Relaxed point defects in CuHf15Sr16O45F3 (P1)

Each is one defect in a periodic cell, named by the atoms that it adds and removes. Nearby atoms may have rearranged, and its site needn't be the most stable one. Unless it was free, the lattice is the bulk crystal's, which may come from another functional.

One F vacancy (CuF2Hf15O45Sr16, charge -1), loosely relaxed in r2SCAN:
79
Lattice="-11.5391 0.0032 0.0011 -5.7671 -5.807 -8.1725 -5.7687 -5.8241 8.1854" pbc="T T T"
Sr -11.591 -5.6 -6.158
Sr -5.821 -5.614 -6.154
O -14.817 -5.937 -6.126
O -9.044 -5.902 -6.149
O -12.804 -7.021 -4.361
O -7.024 -7.034 -4.401
F -13.311 -4.193 -4.403
O -7.343 -4.188 -4.408
Cu -10.566 -3.664 -4.154
Hf -11.561 -8.712 -4.085
Hf -14.504 -5.904 -4.065
Hf -8.652 -5.788 -4.11
Hf -17.361 -8.719 -4.032
O -9.932 -7.401 -3.826
O -16.026 -4.52 -3.815
O -15.709 -7.442 -3.719
Sr -11.487 -5.952 -2.051
O -8.337 -5.701 -2.066
O -14.004 -5.641 -2.065
Sr -14.481 -3.016 -2.103
O -6.095 -2.84 -2.062
Sr -20.276 -8.851 -2.028
Sr -14.433 -8.893 -2.009
O -17.78 -8.56 -2.048
O -11.891 -8.575 -2.042
Sr -17.326 -5.917 -2.01
Sr -8.638 -2.986 -2.018
F -12.043 -2.852 -1.918
O -10.298 -10.355 -0.302
O -16.041 -10.333 -0.321
O -15.72 -7.378 -0.331
O -9.934 -7.411 -0.274
O -10.29 -4.488 -0.293
O -4.461 -4.49 -0.29
O -9.973 -1.607 -0.336
O -4.164 -1.61 -0.294
Hf -20.221 -11.6 -0.003
Hf -14.42 -11.618 0.003
Hf -17.313 -8.717 0.014
Hf -11.528 -8.72 -0.004
Hf -14.411 -5.793 -0.014
Hf -8.673 -5.786 0.006
Hf -5.767 -2.916 0.003
Hf -11.525 -2.894 0.142
O -7.4 -4.162 0.2
O -7.078 -1.286 0.221
O -18.95 -9.992 0.314
O -13.167 -9.977 0.308
O -12.816 -7.09 0.254
O -7.073 -7.068 0.289
O -13.128 -4.179 0.337
O -1.286 -1.29 0.29
O -16.921 -8.747 1.949
O -11.12 -8.773 2.037
O -14.737 -5.907 2.032
O -9.081 -5.776 2.034
O -5.459 -2.936 2.04
Sr -8.565 -2.782 2.013
Sr -2.92 -2.76 2.043
Sr -14.422 -8.555 2.064
Sr -8.476 -8.463 2.138
Sr -11.602 -5.684 2.059
O -11.103 -2.952 2.083
Sr -17.246 -6.01 2.178
O -12.759 -7.059 3.84
O -7.154 -6.962 3.839
O -13.187 -4.122 3.772
O -7.487 -4.053 3.893
Hf -11.526 -8.714 4.071
Hf -14.419 -5.83 4.11
Hf -8.671 -5.766 4.096
O -4.533 -4.532 4.326
O -15.584 -7.398 4.413
O -9.936 -7.42 4.359
O -10.362 -4.512 4.438
Sr -17.294 -6.203 5.913
O -14.02 -5.657 6.145
Sr -11.51 -5.995 6.151
O -8.292 -5.72 6.152

One O vacancy (CuF3Hf15O44Sr16, charge +2), loosely relaxed in r2SCAN:
79
Lattice="-11.5391 0.0032 0.0011 -5.7671 -5.807 -8.1725 -5.7687 -5.8241 8.1854" pbc="T T T"
Hf -14.393 -5.809 -8.15
Hf -8.669 -5.807 -8.147
O -14.795 -5.979 -6.103
O -9.044 -5.887 -6.113
Sr -11.584 -5.781 -6.075
Sr -5.78 -5.632 -6.15
F -13.169 -4.321 -4.475
O -18.534 -7.096 -4.399
O -12.821 -7.12 -4.287
O -7.39 -4.208 -4.34
Hf -14.501 -5.923 -4.055
Hf -8.562 -5.904 -4.106
O -9.914 -7.466 -3.84
F -10.291 -4.698 -3.822
O -15.989 -4.5 -3.847
O -15.739 -7.445 -3.678
Sr -20.336 -8.869 -2.056
Sr -17.301 -5.817 -2.051
O -8.302 -5.776 -2.056
Sr -8.717 -3.081 -2.073
Sr -14.409 -2.987 -2.095
Sr -14.401 -8.882 -1.994
O -17.789 -8.655 -2.044
O -11.856 -8.708 -2.025
Sr -11.523 -5.978 -2.037
O -14.045 -5.683 -2.048
O -6.162 -2.874 -2.047
F -11.938 -2.737 -1.974
O -10.242 -4.465 -0.364
O -9.973 -7.388 -0.267
O -4.473 -4.497 -0.266
O -9.964 -1.561 -0.319
O -4.176 -1.6 -0.304
O -21.73 -10.289 -0.197
Hf -17.387 -8.707 -0.167
O -15.784 -7.415 -0.153
O -16.027 -10.255 -0.126
Hf -11.53 -8.705 0.029
Hf -14.427 -5.789 0.005
Hf -8.677 -5.809 0.01
Hf -5.768 -2.893 -0.028
Hf -11.502 -2.887 0.103
O -13.096 -4.196 0.249
O -13.093 -10.058 0.26
O -12.864 -7.135 0.251
O -7.339 -4.239 0.253
O -12.826 -1.296 0.284
O -7.05 -1.301 0.28
O -18.627 -7.156 0.371
O -18.813 -10.029 0.494
O -14.746 -5.804 2.042
O -9.103 -5.768 2.03
Sr -11.602 -5.707 2.035
Sr -5.817 -5.583 1.974
O -5.437 -2.958 2.043
Sr -8.56 -2.841 2.024
Sr -2.892 -2.839 2.014
O -11.224 -8.774 2.063
Sr -14.289 -8.556 2.071
Sr -8.646 -8.59 2.094
O -11.099 -2.985 2.063
O -7.252 -7.181 3.65
O -12.728 -7.047 3.83
O -13.143 -4.178 3.785
O -7.376 -4.212 3.826
Cu -17.114 -7.786 3.899
Hf -11.54 -8.707 4.108
Hf -14.399 -5.827 4.102
Hf -8.672 -5.819 4.075
Hf -11.542 -2.953 4.075
Hf -5.768 -2.948 4.096
O -15.351 -7.639 4.213
O -9.961 -7.426 4.405
O -16.045 -4.581 4.384
O -10.276 -4.51 4.431
Sr -11.489 -5.998 6.122
O -14.026 -5.674 6.165
O -8.316 -5.734 6.153
Sr -5.784 -5.824 6.275

One Hf vacancy (CuF3Hf14O45Sr16, charge -4), loosely relaxed in r2SCAN:
79
Lattice="-11.5391 0.0032 0.0011 -5.7671 -5.807 -8.1725 -5.7687 -5.8241 8.1854" pbc="T T T"
Sr -17.208 -6.059 -6.373
O -14.723 -5.984 -6.105
O -9.046 -5.797 -6.124
Sr -11.602 -5.563 -6.065
O -6.957 -7.008 -4.398
F -13.294 -4.218 -4.428
O -12.73 -6.954 -4.229
O -7.501 -4.107 -4.242
Hf -11.534 -8.685 -4.078
Hf -14.522 -5.914 -4.052
Hf -8.538 -5.884 -4.108
O -9.854 -7.456 -3.882
O -16.061 -4.559 -3.819
F -10.264 -4.71 -3.721
O -15.7 -7.45 -3.649
F -11.882 -3.099 -2.205
Sr -20.316 -8.865 -2.048
Sr -14.383 -8.897 -2.014
O -17.849 -8.529 -2.011
O -11.812 -8.538 -2.021
Sr -17.269 -5.96 -2
O -8.253 -5.872 -2.048
O -14.101 -5.649 -2.047
Sr -8.91 -3.185 -1.964
O -6.172 -2.838 -2.04
Sr -11.628 -5.78 -1.947
Sr -14.234 -3.025 -1.887
O -16.129 -10.38 -0.435
O -15.699 -7.479 -0.39
O -21.875 -10.432 -0.268
O -10.19 -4.715 -0.301
O -4.133 -1.651 -0.305
O -9.707 -1.564 -0.325
O -4.597 -4.588 -0.219
O -9.813 -7.585 -0.124
Hf -14.446 -11.574 -0.019
Hf -11.53 -8.753 0.038
Hf -17.307 -8.732 0.014
Hf -8.644 -5.87 0.012
Hf -14.47 -5.828 0.039
Hf -5.772 -2.883 -0.009
O -13.268 -9.873 0.221
O -12.769 -7.054 0.247
O -7.39 -4.179 0.239
O -1.385 -1.16 0.15
O -13.357 -4.241 0.275
O -6.92 -1.18 0.25
O -18.97 -9.912 0.416
O -18.492 -7.061 0.43
Sr -11.589 -5.264 1.739
Sr -8.828 -2.829 1.773
O -16.75 -9.004 1.925
Sr -2.685 -2.694 1.868
O -5.398 -2.944 2.044
O -11.209 -8.915 2.068
Sr -14.369 -8.57 2.127
Sr -8.595 -8.475 2.13
O -14.865 -6.008 2.073
O -9.069 -5.792 2.058
Sr -5.833 -5.55 2.095
O -11.158 -2.834 2.224
Cu -17.065 -8.099 3.603
O -13.21 -4.105 3.747
O -12.724 -7.027 3.803
O -7.129 -6.993 3.794
O -7.459 -4.055 3.805
Hf -11.546 -8.729 4.094
Hf -14.406 -5.813 4.114
Hf -8.657 -5.78 4.099
Hf -11.564 -2.95 4.148
O -9.903 -7.477 4.399
O -4.537 -4.54 4.356
O -10.318 -4.525 4.471
O -15.495 -7.412 4.58
Sr -11.48 -6.061 6.098
O -8.274 -5.684 6.12
O -13.922 -5.534 6.137
Sr -17.252 -6.46 6.263
Hf -14.364 -5.795 8.139

One interstitial F atom (CuF4Hf15O45Sr16, charge +1), loosely relaxed in r2SCAN:
81
Lattice="-11.5391 0.0032 0.0011 -5.7671 -5.807 -8.1725 -5.7687 -5.8241 8.1854" pbc="T T T"
Hf -14.432 -5.826 -8.133
Sr -5.787 -5.661 -6.16
O -14.788 -5.911 -6.069
O -9.048 -5.856 -6.112
Sr -11.613 -5.543 -6.032
O -18.549 -7.115 -4.381
F -13.255 -4.252 -4.395
O -7.373 -4.236 -4.398
O -12.787 -7.05 -4.275
Hf -11.544 -8.707 -4.078
Hf -8.562 -5.897 -4.09
Hf -5.812 -2.903 -4.075
Hf -14.522 -5.912 -4.022
O -15.712 -7.495 -3.757
O -9.868 -7.509 -3.833
F -10.322 -4.726 -3.813
O -4.499 -4.532 -3.784
O -8.315 -5.703 -2.064
Sr -14.53 -3.031 -2.075
Sr -20.258 -8.895 -1.991
Sr -14.464 -8.854 -1.982
O -17.707 -8.66 -2.001
O -11.872 -8.694 -2.011
Sr -17.303 -5.905 -1.977
Sr -11.563 -5.948 -2.007
O -14.1 -5.729 -2.015
Sr -8.77 -2.989 -2.033
O -6.188 -2.827 -2.035
F -12.229 -3.596 -1.792
O -15.742 -7.401 -0.266
O -9.965 -7.388 -0.267
O -10.249 -4.486 -0.284
O -4.493 -4.48 -0.265
O -4.203 -1.61 -0.298
O -10.198 -10.275 -0.174
O -16.005 -10.268 -0.141
O -9.958 -1.643 -0.106
Hf -17.343 -8.676 0.026
Hf -8.686 -5.781 -0.003
Hf -5.807 -2.873 0.004
Hf -2.943 -0.038 0.019
Hf -11.522 -8.664 0.066
Hf -14.45 -5.784 0.053
Hf -11.566 -2.94 0.11
O -13.051 -10.115 0.206
O -7.085 -7.078 0.241
O -12.869 -1.354 0.211
O -18.897 -10.021 0.339
O -12.882 -7.149 0.301
O -7.383 -4.189 0.278
O -7.04 -1.256 0.324
O -13.132 -4.273 0.506
Sr -14.418 -8.712 1.901
O -9.046 -5.838 2.043
Sr -5.879 -5.591 1.987
Sr -8.643 -2.802 2.04
O -11.183 -8.782 2.076
O -16.998 -8.629 2.11
Sr -8.591 -8.565 2.088
O -14.881 -5.809 2.066
Sr -11.579 -5.705 2.072
O -11.188 -3.033 2.089
O -5.453 -3.001 2.061
Sr -2.925 -2.863 2.078
O -7.147 -7.14 3.701
Cu -17.008 -7.946 3.817
O -12.735 -7.029 3.871
O -13.195 -4.209 3.883
O -7.403 -4.191 3.88
O -15.191 -7.823 3.967
Hf -14.44 -5.844 4.077
Hf -8.687 -5.832 4.094
Hf -11.569 -2.968 4.13
O -9.942 -7.466 4.363
O -16.088 -4.609 4.376
O -10.31 -4.566 4.375
F -16.852 -7.574 5.587
O -8.411 -5.731 6.15
Sr -11.549 -5.961 6.153
O -14.145 -5.84 6.162
Sr -5.936 -5.502 6.316

One interstitial F atom (CuF4Hf15O45Sr16, charge -1), loosely relaxed in r2SCAN:
81
Lattice="-11.5391 0.0032 0.0011 -5.7671 -5.807 -8.1725 -5.7687 -5.8241 8.1854" pbc="T T T"
Hf -14.454 -5.815 -8.121
O -14.952 -6.132 -6.148
O -8.97 -5.818 -6.081
Sr -11.482 -5.726 -6.125
Sr -5.798 -5.625 -6.135
F -13.372 -4.478 -5.287
O -18.505 -7.072 -4.4
O -12.74 -7.036 -4.331
O -7.381 -4.162 -4.301
Hf -8.523 -5.893 -4.06
Hf -14.409 -5.835 -4.069
Hf -17.277 -8.732 -4.035
Hf -11.518 -8.698 -4.042
O -15.667 -7.472 -3.9
O -9.863 -7.441 -3.816
O -15.962 -4.493 -3.778
F -10.178 -4.653 -3.628
F -13.092 -4.468 -3.044
Sr -8.715 -3.032 -2.095
Sr -20.192 -8.893 -1.974
Sr -14.474 -8.78 -1.985
O -11.877 -8.594 -2.004
O -17.64 -8.543 -2.031
O -14.317 -6.244 -1.976
Sr -17.175 -5.957 -1.993
Sr -11.593 -5.982 -1.974
O -8.191 -5.778 -2.024
O -6.115 -2.797 -2.022
Sr -2.875 -2.815 -2.001
F -11.932 -2.586 -1.916
O -16.014 -10.359 -0.379
O -10.247 -4.498 -0.382
O -4.46 -4.492 -0.255
O -9.94 -1.649 -0.342
O -10.323 -10.387 -0.242
O -9.905 -7.433 -0.207
O -4.17 -1.583 -0.178
Hf -14.408 -11.592 0.03
Hf -11.533 -8.724 0.036
O -15.752 -7.433 -0.034
Hf -14.43 -5.843 0.011
Hf -8.64 -5.787 -0.001
Hf -5.774 -2.884 0.012
Hf -17.314 -8.763 0.065
O -13.114 -4.213 0.117
Hf -11.499 -2.901 0.103
O -19.009 -9.968 0.167
O -13.165 -9.971 0.314
O -12.785 -7.087 0.327
O -7.353 -4.189 0.292
O -7.048 -1.272 0.294
O -7.055 -7.095 0.367
O -12.832 -1.317 0.358
O -16.837 -9.142 1.942
Sr -8.593 -8.388 2.039
O -9.066 -5.743 2.046
Sr -5.779 -5.615 2.042
Sr -2.86 -2.834 2.027
O -11.147 -8.8 2.081
Sr -14.468 -8.581 2.126
O -14.732 -5.787 2.07
Sr -11.572 -5.71 2.085
O -11.16 -3.094 2.054
O -5.409 -2.979 2.072
Sr -8.612 -2.782 2.085
Cu -17.166 -8.163 3.545
O -7.146 -7 3.77
O -12.741 -7.057 3.855
O -13.15 -4.133 3.86
O -7.4 -4.113 3.894
Hf -11.51 -8.708 4.119
Hf -14.402 -5.817 4.125
Hf -8.641 -5.766 4.119
O -15.544 -7.422 4.404
O -9.937 -7.398 4.369
O -4.497 -4.519 4.373
O -10.292 -4.526 4.454
Sr -17.215 -6.029 6.025
Sr -11.542 -5.96 6.161
O -8.239 -5.838 6.176
O -14.067 -5.725 6.168

One interstitial O atom (CuF3Hf15O46Sr16, charge -2), loosely relaxed in r2SCAN:
81
Lattice="-11.5391 0.0032 0.0011 -5.7671 -5.807 -8.1725 -5.7687 -5.8241 8.1854" pbc="T T T"
Hf -8.659 -5.796 -8.159
Sr -11.672 -5.727 -6.213
O -9.061 -5.835 -6.096
Sr -5.836 -5.519 -6.125
O -14.338 -5.334 -6.036
O -18.494 -7.056 -4.454
O -12.74 -6.982 -4.288
O -7.452 -4.141 -4.347
Hf -14.477 -5.864 -4.09
Hf -8.551 -5.932 -4.1
Hf -11.521 -8.683 -4.03
F -13.303 -4.076 -3.953
O -15.633 -7.484 -3.886
O -9.836 -7.493 -3.811
O -4.569 -4.579 -3.829
F -10.231 -4.695 -3.655
Sr -8.719 -3.098 -2.226
O -17.676 -8.488 -2.07
Sr -20.204 -8.965 -1.957
Sr -14.458 -8.855 -1.995
O -11.899 -8.544 -2.009
Sr -17.232 -5.943 -1.972
O -14.137 -5.76 -2.04
O -8.223 -5.783 -2.044
Sr -14.423 -2.999 -1.967
O -6.146 -2.839 -2.037
Sr -11.609 -5.811 -1.93
F -12.023 -2.917 -1.869
O -10.039 -1.58 -1.037
O -15.977 -10.317 -0.407
O -10.322 -10.348 -0.251
O -10.128 -4.387 -0.301
O -15.749 -7.388 -0.196
O -9.996 -7.354 -0.235
O -4.453 -4.455 -0.249
O -4.243 -1.561 -0.216
O -18.909 -10.081 0.017
Hf -17.35 -8.781 -0.023
Hf -11.548 -8.723 0.013
Hf -14.403 -5.774 0.024
Hf -8.646 -5.825 0.008
Hf -5.812 -2.9 0.005
Hf -8.865 -0.163 0.034
O -13.07 -4.228 0.206
Hf -11.308 -2.683 0.181
O -13.174 -9.985 0.32
O -12.858 -7.121 0.276
O -7.267 -4.311 0.314
O -7.199 -1.397 0.279
O -1.325 -1.327 0.341
O -18.637 -7.159 0.372
O -10.097 -1.339 1.272
O -16.985 -9.149 1.908
Sr -11.57 -5.763 1.982
O -14.748 -5.747 2.046
Sr -5.79 -5.624 2.05
Sr -14.373 -2.878 1.998
O -11.146 -8.75 2.067
Sr -20.002 -8.661 2.12
Sr -14.541 -8.594 2.071
O -9.045 -5.726 2.071
O -11.254 -3.368 2.128
Sr -8.62 -3.024 2.126
O -5.464 -2.95 2.074
Cu -17.189 -8.188 3.543
O -7.125 -6.987 3.801
O -12.714 -7.02 3.854
O -13.23 -4.092 3.939
O -7.408 -4.133 3.98
Hf -11.538 -8.705 4.102
Hf -14.403 -5.823 4.129
Hf -8.687 -5.832 4.136
Hf -11.543 -2.961 4.092
O -15.498 -7.476 4.216
O -4.543 -4.545 4.332
O -9.915 -7.474 4.404
O -10.289 -4.531 4.523
Sr -17.313 -6.104 5.863
O -14.085 -5.715 6.131
Sr -11.609 -5.948 6.205
O -8.265 -5.836 6.183

One interstitial Sr atom (CuF3Hf15O45Sr17, charge +2), loosely relaxed in r2SCAN:
81
Lattice="-11.5391 0.0032 0.0011 -5.7671 -5.807 -8.1725 -5.7687 -5.8241 8.1854" pbc="T T T"
Sr -11.549 -5.713 -6.206
O -14.766 -6.092 -6.126
O -9.017 -5.785 -6.144
Sr -5.736 -5.707 -6.109
F -13.328 -4.286 -4.592
O -18.491 -7.149 -4.427
O -12.701 -7.063 -4.333
O -7.373 -4.255 -4.305
Hf -14.495 -6.012 -4.086
Hf -8.527 -5.986 -4.144
Hf -5.738 -2.964 -4.117
O -9.833 -7.589 -3.941
O -16.035 -4.659 -3.87
F -10.361 -4.906 -3.819
O -15.653 -7.577 -3.749
O -17.727 -8.743 -2.116
O -11.807 -8.725 -2.05
Sr -17.31 -6.036 -2.105
O -8.343 -5.835 -2.121
O -13.954 -5.68 -2.11
O -5.968 -2.863 -2.059
Sr -20.236 -8.957 -2.032
Sr -14.406 -9.01 -2.03
Sr -11.491 -6.142 -2.003
Sr -8.523 -3.09 -1.995
Sr -3.084 -3.093 -2.012
F -12.163 -2.755 -1.877
O -10.249 -4.513 -0.464
O -15.961 -10.419 -0.436
O -15.79 -7.383 -0.371
O -9.988 -7.453 -0.26
O -15.961 -4.563 -0.314
O -9.988 -1.655 -0.334
O -21.69 -10.34 -0.132
Hf -17.29 -8.86 -0.089
Hf -14.363 -5.882 -0.074
Hf -8.698 -5.865 -0.061
O -4.153 -1.71 -0.133
Hf -11.528 -8.777 0.003
Hf -5.749 -2.99 0.001
Hf -8.611 -0.098 0.006
Hf -2.908 -0.102 -0.001
O -13.042 -10.187 0.12
O -18.713 -7.281 0.13
O -7.315 -4.338 0.129
Hf -11.504 -2.994 0.148
O -12.855 -7.229 0.192
O -18.839 -10.174 0.296
O -13.075 -4.297 0.288
O -7.062 -1.435 0.252
O -12.801 -1.37 0.357
Sr -17.192 -5.933 1.451
O -16.774 -8.943 1.815
Sr -8.671 -8.588 1.901
O -11.242 -8.861 2.031
Sr -14.341 -8.699 2.039
O -14.707 -5.952 1.998
Sr -11.614 -5.78 2.037
O -9.111 -5.77 1.957
O -5.477 -3.192 2.043
Sr -14.453 -2.975 2.023
Sr -8.547 -2.946 2.011
O -11.055 -3.104 2.056
O -7.085 -6.915 3.384
O -13.145 -4.246 3.757
O -12.611 -7.071 3.882
Hf -8.716 -5.872 4.036
Cu -5.892 -5.671 4.019
O -7.506 -4.117 3.972
Sr -17.261 -8.676 4.062
Hf -14.367 -5.954 4.094
Hf -11.545 -3.054 4.089
Hf -5.773 -2.931 4.066
O -9.786 -7.62 4.202
O -15.206 -7.717 4.303
O -10.328 -4.667 4.372
O -15.987 -4.602 4.437
Sr -11.537 -6.031 6.109
O -8.301 -6.01 6.096
O -14.034 -5.794 6.151
Sr -17.352 -5.931 6.655

One interstitial Cu atom (Cu2F3Hf15O45Sr16, charge +1), loosely relaxed in r2SCAN:
81
Lattice="-11.5391 0.0032 0.0011 -5.7671 -5.807 -8.1725 -5.7687 -5.8241 8.1854" pbc="T T T"
Hf -14.387 -5.821 -8.141
Sr -5.776 -5.707 -6.183
O -14.806 -5.956 -6.086
O -8.983 -5.835 -6.142
Sr -11.559 -5.584 -6.04
F -13.248 -4.285 -4.48
O -18.536 -7.108 -4.403
O -12.791 -7.053 -4.27
O -7.445 -4.189 -4.322
Hf -11.544 -8.724 -4.07
Hf -8.558 -5.911 -4.096
Hf -5.808 -2.933 -4.07
Hf -14.517 -5.938 -4.039
O -9.896 -7.464 -3.858
O -16.054 -4.561 -3.806
O -15.695 -7.508 -3.744
F -10.299 -4.727 -3.748
O -8.292 -5.781 -2.056
Sr -20.23 -8.861 -2.016
Sr -14.429 -8.944 -2.025
O -11.853 -8.689 -2.023
O -17.73 -8.643 -2.038
Sr -17.298 -5.98 -1.959
Sr -11.557 -5.974 -1.997
O -14.072 -5.661 -2.028
Sr -8.672 -3.086 -1.994
O -6.084 -2.884 -2.012
F -12.108 -3.297 -1.925
Sr -3.19 -3.139 -1.943
O -15.97 -10.357 -0.388
O -10.242 -4.493 -0.364
O -15.705 -7.429 -0.337
O -9.994 -1.606 -0.257
O -21.727 -10.303 -0.181
O -9.938 -7.432 -0.244
O -16.031 -4.538 -0.194
O -4.187 -1.648 -0.225
Hf -17.279 -8.756 0.01
Hf -11.501 -8.727 0.004
Hf -14.435 -5.849 0.043
Hf -8.672 -5.823 0.019
Hf -5.808 -2.914 0.05
Hf -2.898 -0.06 -0.034
O -13.051 -10.126 0.172
Hf -11.521 -2.955 0.156
O -12.832 -1.377 0.224
O -12.834 -7.157 0.254
O -18.599 -7.126 0.282
O -7.383 -4.219 0.268
O -7.062 -1.32 0.305
O -18.865 -10.056 0.382
O -13.112 -4.274 0.403
O -16.728 -8.968 1.911
Sr -14.194 -8.717 1.874
Sr -8.642 -8.596 2.015
O -9.143 -5.752 2.013
Sr -5.808 -5.665 2.011
O -11.268 -8.821 2.064
O -14.791 -5.96 2.091
Sr -11.64 -5.746 2.114
O -11.129 -3.02 2.085
O -5.453 -3.02 2.071
Sr -8.609 -2.84 2.066
Sr -2.917 -2.848 2.064
O -7.252 -7.061 3.415
Cu -16.327 -8.189 3.484
O -13.17 -4.207 3.82
O -12.857 -7.144 3.895
O -7.422 -4.175 3.879
Hf -8.708 -5.826 4.073
Hf -11.571 -2.979 4.148
Hf -14.451 -5.844 4.16
O -9.984 -7.46 4.349
O -10.323 -4.568 4.406
O -4.49 -4.51 4.367
Cu -18.25 -8.124 4.733
O -15.704 -7.276 4.895
O -8.281 -5.838 6.104
Sr -11.524 -5.994 6.154
O -13.994 -5.631 6.205
Sr -17.246 -5.781 6.25

One interstitial Hf atom (CuF3Hf16O45Sr16, charge +4), loosely relaxed in r2SCAN:
81
Lattice="-11.5391 0.0032 0.0011 -5.7671 -5.807 -8.1725 -5.7687 -5.8241 8.1854" pbc="T T T"
Hf -14.436 -5.836 -8.108
Sr -11.451 -5.961 -6.243
O -14.876 -5.917 -6.093
O -8.958 -5.753 -6.051
Sr -5.801 -5.84 -6.124
F -13.055 -4.365 -5.282
O -18.666 -7.284 -4.361
O -12.922 -7.189 -4.28
Hf -14.406 -5.759 -4.162
O -7.302 -4.392 -4.169
Hf -17.268 -8.765 -3.957
Hf -11.556 -8.761 -4.009
Hf -8.57 -5.984 -4.033
Hf -11.858 -3.075 -4.015
Hf -5.834 -2.932 -4.021
O -10.035 -7.386 -3.859
O -4.353 -4.379 -3.755
O -15.744 -7.273 -3.662
F -10.281 -4.537 -3.636
O -13.138 -4.598 -2.943
Sr -14.458 -8.891 -1.963
O -17.69 -8.681 -1.971
O -11.908 -8.639 -1.99
O -8.373 -5.958 -2.002
Sr -17.319 -5.902 -2.005
Sr -3.073 -2.883 -1.958
O -6.143 -2.802 -1.998
Sr -20.215 -8.809 -1.932
Sr -11.49 -6.066 -1.92
Sr -8.703 -2.908 -1.944
F -11.971 -2.606 -1.899
O -15.786 -7.299 -0.467
O -10.244 -4.465 -0.364
O -15.926 -4.455 -0.349
O -21.661 -10.228 -0.23
O -15.867 -10.231 -0.192
O -10.11 -1.554 -0.152
O -10.056 -7.382 -0.102
O -4.359 -1.507 -0.083
Hf -11.556 -8.783 0.017
Hf -8.721 -5.813 0.01
Hf -5.819 -2.939 0.014
Hf -2.881 -0.102 0.031
Hf -17.292 -8.715 0.053
O -12.959 -10.281 0.17
O -18.792 -10.138 0.176
O -13.021 -7.248 0.238
O -7.374 -4.272 0.224
Hf -11.556 -2.983 0.218
Hf -14.547 -5.856 0.269
O -13.095 -4.402 0.348
O -7.142 -7.197 0.358
O -12.999 -1.534 0.443
O -7.188 -1.433 0.358
Sr -8.803 -8.581 1.893
Sr -14.095 -9.107 2.02
O -11.37 -8.85 2.081
O -8.972 -5.8 2.098
Sr -6.23 -5.509 2.055
O -5.51 -3.067 2.092
Sr -8.608 -2.809 2.132
O -16.88 -8.904 2.18
Sr -11.589 -5.9 2.177
O -15.003 -5.719 2.167
O -11.13 -3.071 2.156
Sr -14.45 -2.945 2.157
Cu -15.949 -7.317 2.534
O -13.124 -7.348 3.768
O -18.946 -7.503 3.873
O -13.032 -4.409 3.949
O -7.303 -4.379 3.988
Hf -8.753 -5.864 4.175
O -10.256 -7.235 4.307
Hf -14.449 -5.857 4.263
O -16.045 -7.483 4.538
O -15.935 -4.452 4.528
O -10.141 -4.431 4.54
O -14.099 -5.998 6.216
O -8.344 -6.036 6.192
Sr -17.3 -5.859 6.243
Sr -11.549 -5.847 6.26

One interstitial Hf atom (CuF3Hf16O45Sr16, charge +3, atomic moments summing to 0.5 μB), loosely relaxed in r2SCAN:
81
Lattice="-11.5391 0.0032 0.0011 -5.7671 -5.807 -8.1725 -5.7687 -5.8241 8.1854" pbc="T T T"
Hf -14.448 -5.833 -8.079
Sr -11.459 -5.975 -6.23
Sr -17.324 -5.873 -6.086
O -14.863 -5.908 -6.061
O -8.975 -5.757 -6.043
F -13.046 -4.334 -5.353
O -18.715 -7.336 -4.392
O -12.902 -7.16 -4.27
O -7.248 -4.445 -4.175
Hf -14.364 -5.722 -4.09
Hf -11.826 -3.034 -4.06
Hf -17.287 -8.782 -3.973
Hf -11.561 -8.75 -3.994
Hf -8.574 -6 -4.023
Hf -5.816 -2.945 -4.001
O -10.057 -7.369 -3.816
O -15.802 -7.301 -3.794
O -15.855 -4.36 -3.703
F -10.21 -4.484 -3.64
O -13.004 -4.436 -3.054
Sr -14.491 -8.809 -1.992
O -17.698 -8.673 -1.981
O -11.936 -8.658 -1.969
O -8.321 -5.983 -1.995
Sr -17.277 -5.911 -2.016
O -6.159 -2.82 -1.983
Sr -20.222 -8.808 -1.93
Sr -11.597 -6.037 -1.894
Sr -8.711 -2.89 -1.933
Sr -3.026 -2.923 -1.902
F -11.922 -2.519 -1.915
O -15.846 -7.334 -0.417
O -10.235 -4.452 -0.418
O -4.434 -4.462 -0.271
O -21.656 -10.218 -0.228
O -15.877 -10.247 -0.212
O -10.087 -7.368 -0.097
O -10.122 -1.546 -0.111
O -4.373 -1.51 -0.084
Hf -11.567 -8.792 0.038
Hf -8.734 -5.81 0.002
Hf -5.835 -2.945 0.029
Hf -2.889 -0.103 0.031
Hf -17.313 -8.735 0.053
O -12.94 -10.32 0.204
O -18.8 -10.152 0.154
Hf -14.538 -5.904 0.162
O -13.079 -4.429 0.22
Hf -11.562 -2.994 0.196
O -13.037 -7.313 0.346
O -7.404 -4.26 0.253
O -7.173 -7.219 0.377
O -13.028 -1.572 0.446
O -7.201 -1.431 0.369
Sr -8.818 -8.558 1.915
Sr -14.086 -9.123 2.05
O -11.347 -8.882 2.107
O -9.003 -5.799 2.098
O -14.926 -5.701 2.142
Sr -6.236 -5.505 2.056
O -11.168 -3.152 2.131
Sr -14.461 -3.014 2.137
O -5.52 -3.042 2.111
O -16.827 -8.888 2.157
Sr -11.626 -5.911 2.184
Sr -8.641 -2.773 2.165
Cu -15.909 -7.276 2.461
O -18.887 -7.427 3.81
O -13.106 -7.367 3.809
O -13.033 -4.436 3.956
O -7.326 -4.346 3.985
Hf -8.752 -5.859 4.181
O -10.229 -7.257 4.315
Hf -14.467 -5.876 4.256
O -16.002 -7.445 4.505
O -15.94 -4.441 4.521
O -10.156 -4.446 4.554
O -8.326 -6.061 6.194
O -14.124 -6.001 6.226
Sr -17.297 -5.83 6.248
Sr -11.569 -5.855 6.261
